Relaxed structures from a DFT study of the aqueous equilibrium [Pd(NO3)(H2O)3]⁺ ⇌ [Pd(NO3)(OH)(H2O)2] + H⁺; ligand, in any protonation state: nitrate

They can include metastable forms and fragments. Learned potentials proposed many of the starting structures.

A dissolved species (6 H, 1 N, 6 O and 1 Pd atoms, charge +1, singlet), relaxed in B3LYP-D4 in a continuum of water:
14
pbc="F F F"
Pd -0.233 0.289 0.242
O -0.621 -0.749 -1.444
N 0.239 -1.274 -2.27
O -0.226 -1.927 -3.191
O 1.451 -1.1 -2.104
O 1.734 0.639 -0.129
O -2.241 0.044 0.597
O -0.095 1.352 1.991
H 1.968 0.018 -0.864
H 0.282 0.821 2.718
H -2.553 -0.856 0.387
H -2.489 0.205 1.527
H 0.487 2.131 1.906
H 2.298 0.406 0.632

A dissolved species (6 H, 1 N, 6 O and 1 Pd atoms, charge +1, singlet), relaxed in B3LYP-D4 in a continuum of water:
14
pbc="F F F"
Pd 0.144 -0.27 0.233
O -0.574 0.183 -1.598
N -0.521 1.324 -2.222
O -1.069 1.371 -3.312
O 0.062 2.288 -1.714
O 1.168 1.46 0.536
O 0.798 -0.866 2.084
O -0.777 -2.075 -0.076
H 0.912 1.889 1.374
H 0.883 2.058 -0.198
H 1.472 -1.568 2.019
H 0.082 -1.236 2.633
H -0.935 -2.569 0.75
H -1.647 -1.989 -0.509

A dissolved species (6 H, 1 N, 6 O and 1 Pd atoms, charge +1, singlet), relaxed in B3LYP-D4 in a continuum of water:
14
pbc="F F F"
Pd -0.325 0.153 0.178
O 1.678 0.374 0.086
N 2.565 -0.557 -0.124
O 2.224 -1.743 -0.178
O 3.72 -0.183 -0.254
O -0.318 -1.844 0.558
O -0.372 2.186 -0.088
O -2.373 0.067 0.258
H 0.577 -2.156 0.276
H -0.974 -2.318 0.014
H 0.338 2.511 -0.674
H -1.208 2.503 -0.477
H -2.741 0.61 0.981
H -2.791 0.397 -0.559

A dissolved species (6 H, 1 N, 6 O and 1 Pd atoms, charge +1, singlet), relaxed in B3LYP-D4 in a continuum of water:
14
pbc="F F F"
Pd 0.216 0.116 0.259
O -0.976 0.888 -1.162
N -1.864 0.17 -1.801
O -2.072 -0.992 -1.452
O -2.443 0.724 -2.723
O 1.755 1.087 -0.684
O -1.309 -0.869 1.199
O 1.482 -0.558 1.729
H 2.458 1.373 -0.071
H 1.468 1.888 -1.16
H -0.989 -1.577 1.789
H -1.852 -1.3 0.506
H 1.93 0.171 2.198
H 2.195 -1.121 1.374

A dissolved species (6 H, 1 N, 6 O and 1 Pd atoms, charge +1, singlet), relaxed in B3LYP-D4 in a continuum of water:
14
pbc="F F F"
Pd 0.053 0.412 0.064
O 0.561 -1.355 0.894
N 0.69 -2.507 0.301
O 0.475 -2.613 -0.912
O 1.031 -3.444 1.006
O -0.402 2.309 -0.565
O -0.443 -0.296 -1.774
O 0.65 1.192 1.868
H -0.376 2.401 -1.536
H 0.303 0.696 2.633
H -1.404 -0.242 -1.936
H 0.371 2.117 2
H -1.299 2.586 -0.297
H -0.209 -1.258 -1.746

A dissolved species (6 H, 1 N, 6 O and 1 Pd atoms, charge +1, singlet), relaxed in B3LYP-D4 in a continuum of water:
14
pbc="F F F"
Pd -0.211 0.317 0.034
O 0.336 -1.409 0.923
N 0.796 -2.487 0.355
O 0.859 -2.564 -0.876
O 1.145 -3.386 1.104
O -0.75 2.139 -0.741
O -0.305 -0.403 -1.866
O -0.247 1.031 1.958
H -1.714 2.216 -0.867
H -0.294 2.002 2.021
H 0.182 0.159 -2.497
H 0.54 0.767 2.47
H -0.495 2.896 -0.182
H 0.159 -1.276 -1.835

A dissolved species (6 H, 1 N, 6 O and 1 Pd atoms, charge +1, singlet), relaxed in B3LYP-D4 in a continuum of water:
14
pbc="F F F"
Pd 0.133 0.295 0.204
O -1.313 -0.349 -1.046
N -1.792 -1.555 -1.163
O -2.628 -1.723 -2.037
O -1.403 -2.457 -0.413
O 0.233 -1.378 1.354
O 1.608 1.083 1.393
O -0.015 2.047 -0.853
H -0.083 1.905 -1.815
H 1.148 -1.706 1.439
H 1.288 1.833 1.929
H 0.752 2.633 -0.721
H -0.281 -2.062 0.858
H 2.355 1.434 0.872

A dissolved species with 12 outer waters (30 H, 1 N, 18 O and 1 Pd atoms, charge +1, singlet), relaxed in B3LYP-D4 in a continuum of water:
50
pbc="F F F"
Pd -0.719 -0.673 -0.213
O -1.755 -0.488 -1.938
N -2.449 -1.463 -2.442
O -2.565 -2.518 -1.823
O -2.966 -1.25 -3.538
O 0.857 0.011 -1.299
O -2.396 -1.282 0.814
O 0.34 -0.683 1.525
H 1.67 0.267 -0.744
H 0.554 0.861 -1.755
H -2.18 -1.595 1.754
H -2.825 -2.019 0.342
H 0.57 0.276 1.726
H 1.226 -1.174 1.418
O 2.914 0.69 0.153
H 3.025 -0.182 0.597
H 2.413 1.234 0.797
O -3.413 1.41 0.609
H -3.887 1.689 1.407
H -3.212 0.464 0.752
O 0.909 1.881 1.743
H 0.909 2.329 2.602
H 0.179 2.295 1.207
O -1.553 -1.836 3.202
H -0.68 -1.506 2.897
H -1.417 -2.773 3.411
O -1.997 1.576 -4.319
H -2.317 0.688 -4.084
H -1.371 1.806 -3.6
O -1.082 2.832 0.17
H -1.304 3.784 0.304
H -1.916 2.33 0.348
O -0.129 2.23 -2.276
H -0.516 2.539 -1.411
H 0.508 2.911 -2.54
O -1.698 5.491 0.543
H -1.018 5.974 1.04
H -1.774 5.975 -0.295
O 2.236 -3.699 -0.751
H 3.036 -4.181 -1.011
H 1.949 -3.213 -1.564
O 2.628 -1.849 1.195
H 3.014 -2.276 1.997
H 2.541 -2.553 0.499
O 1.324 -2.234 -2.883
H 1.991 -2.058 -3.563
H 1.187 -1.374 -2.428
O 3.692 -3.027 3.438
H 3.044 -3.115 4.155
H 4.419 -2.517 3.83

A dissolved species (5 H, 1 N, 6 O and 1 Pd atoms, singlet), relaxed in B3LYP-D4 in a continuum of water:
13
pbc="F F F"
Pd -0.286 -0.253 0.515
O 0.361 1.078 -2.373
N 1.157 1.501 -1.515
O 1.064 1.108 -0.295
O 2.049 2.299 -1.79
O -1.288 -0.657 -1.232
O -1.416 -1.51 1.496
O 0.617 0.189 2.331
H -2.171 -1.744 0.933
H -0.805 -0.108 -1.901
H 0.315 -0.419 3.029
H 1.587 0.104 2.304
H -1.183 -1.587 -1.501

A dissolved species (5 H, 1 N, 6 O and 1 Pd atoms, singlet), relaxed in B3LYP-D4 in a continuum of water:
13
pbc="F F F"
Pd 0.059 0.638 -0.035
O -0.586 -1.166 -0.848
N -0.482 -2.344 -0.345
O -0.917 -3.285 -1.002
O 0.044 -2.505 0.771
O 0.574 2.442 0.512
O 0.759 -0.141 1.733
O -0.637 1.491 -1.796
H 0.562 -1.108 1.642
H 1.034 2.385 1.365
H 0.248 0.18 2.497
H -0.347 1.011 -2.592
H -0.31 2.402 -1.901

A dissolved species (5 H, 1 N, 6 O and 1 Pd atoms, singlet), relaxed in B3LYP-D4 in a continuum of water:
13
pbc="F F F"
Pd 0.502 -0.07 0.295
O -0.063 1.058 -1.308
N -1.278 1.412 -1.586
O -2.22 1.001 -0.897
O -1.431 2.156 -2.55
O -1.301 -1.134 0.503
O 1.266 -1.139 1.902
O 2.215 0.873 0.248
H -1.962 -0.581 0.032
H -1.286 -1.99 0.04
H 1.148 -2.102 1.81
H 2.226 -0.998 1.989
H 2.183 1.515 -0.479

A dissolved species with 12 outer waters (29 H, 1 N, 18 O and 1 Pd atoms, singlet), relaxed in B3LYP-D4 in a continuum of water:
49
pbc="F F F"
Pd -0.055 -0.486 1.968
O 0.018 1.561 1.772
N -0.793 2.442 2.265
O -1.857 2.09 2.784
O -0.452 3.617 2.178
O -1.948 -0.61 2.79
O 0.016 -2.525 2.142
O 1.761 -0.542 1.163
H -2.245 0.32 2.88
H -2.548 -1.051 2.099
H -0.5 -2.955 1.394
H 0.96 -2.837 2.047
H 2.161 0.349 1.124
O 2.528 2.216 0.574
H 2.398 2.076 -0.395
H 1.629 2.306 0.939
O 2.122 1.678 -2.104
H 2.728 2.052 -2.761
H 1.21 1.979 -2.367
O -3.18 0.358 -0.855
H -3.972 0.434 -1.41
H -2.468 0.025 -1.462
O -2.012 2.868 -0.544
H -2.517 2.022 -0.589
H -2.676 3.563 -0.667
O -3.333 -1.748 0.901
H -3.344 -1.014 0.24
H -2.69 -2.4 0.545
O -0.437 2.253 -2.752
H -0.733 1.319 -2.82
H -0.951 2.594 -1.982
O -1.141 -0.446 -2.441
H -0.273 -0.674 -2.014
H -1.295 -1.128 -3.112
O 1.337 -0.92 -1.433
H 1.752 -0.12 -1.821
H 1.469 -0.811 -0.446
O -1.347 -3.576 0.137
H -1.589 -4.506 0.261
H -0.718 -3.559 -0.637
O 0.446 -3.466 -1.887
H 0.889 -2.59 -1.795
H 1.147 -4.123 -1.753
O 4.037 4.466 1.084
H 4.888 4.14 1.412
H 3.509 3.651 0.904
O 2.646 -2.913 1.846
H 2.886 -3.412 1.05
H 2.536 -1.967 1.545
